Relaxed point defects in MgHg3Te4 (P-43m)

Each is one defect in a periodic cell, named by the atoms that it adds and removes. Nearby atoms may have rearranged, and its site needn't be the most stable one. Unless it was free, the lattice is the bulk crystal's, which may come from another functional.

One interstitial P atom (Hg24Mg8PTe32), relaxed in r2SCAN+rVV10 with the lattice free:
65
Lattice="13.0059 -0.0283 0.0002 -0.0287 12.9115 0.0078 12.9776 12.8909 13.2515" pbc="T T T"
Mg 6.481 6.447 0.058
Hg 3.36 9.748 0.122
Hg 9.749 9.835 0.103
Mg 6.523 12.837 0.059
Te 1.859 1.466 1.101
Te 11.288 4.952 1.511
Te 1.615 8.011 1.625
Te 8.153 8.037 1.631
Te 8.157 14.475 1.64
Te 4.895 4.864 1.733
Te 11.452 11.359 1.744
Te 4.874 11.387 1.777
Hg 13.021 3.085 2.42
Hg 13.005 9.544 3.304
Hg 6.468 9.6 3.289
Hg 15.953 13.027 3.303
Hg 6.41 15.934 3.273
Hg 16.027 6.269 3.385
Hg 9.702 6.479 3.43
Hg 9.862 13.03 3.42
P 13.567 15.234 4.729
Te 7.986 4.83 4.932
Te 17.796 7.963 4.937
Te 8.116 11.308 4.924
Te 11.368 8.038 5.047
Te 14.54 11.269 4.976
Te 17.768 14.452 5.013
Te 14.519 17.559 5.322
Te 11.206 14.63 5.411
Mg 6.457 12.862 6.547
Mg 6.482 6.514 6.579
Hg 16.332 9.758 6.572
Hg 9.745 9.801 6.651
Mg 13.076 12.952 6.66
Mg 12.834 19.327 6.741
Hg 16.501 16.129 6.92
Hg 9.455 16.597 6.962
Te 14.67 7.998 8.14
Te 8.145 8.052 8.221
Te 8.128 14.42 8.187
Te 11.461 11.313 8.276
Te 17.922 11.289 8.293
Te 14.715 14.441 8.352
Te 18.014 17.863 8.416
Te 11.368 17.808 8.526
Hg 12.974 22.42 9.819
Hg 9.74 12.832 9.936
Hg 19.575 15.979 9.865
Hg 19.464 22.468 9.915
Hg 13.028 15.958 9.981
Hg 16.176 19.428 9.984
Hg 16.238 12.783 10.081
Hg 22.648 19.459 10.107
Te 18.002 14.416 11.583
Te 24.335 14.416 11.63
Te 14.582 17.744 11.577
Te 20.995 17.738 11.604
Te 14.579 23.992 11.583
Te 21.047 24.154 11.599
Te 17.863 20.941 11.672
Te 24.348 21.032 11.677
Hg 16.528 16.314 13.019
Mg 12.954 25.645 13.105
Hg 22.662 16.129 13.154
Mg 12.982 19.388 13.174
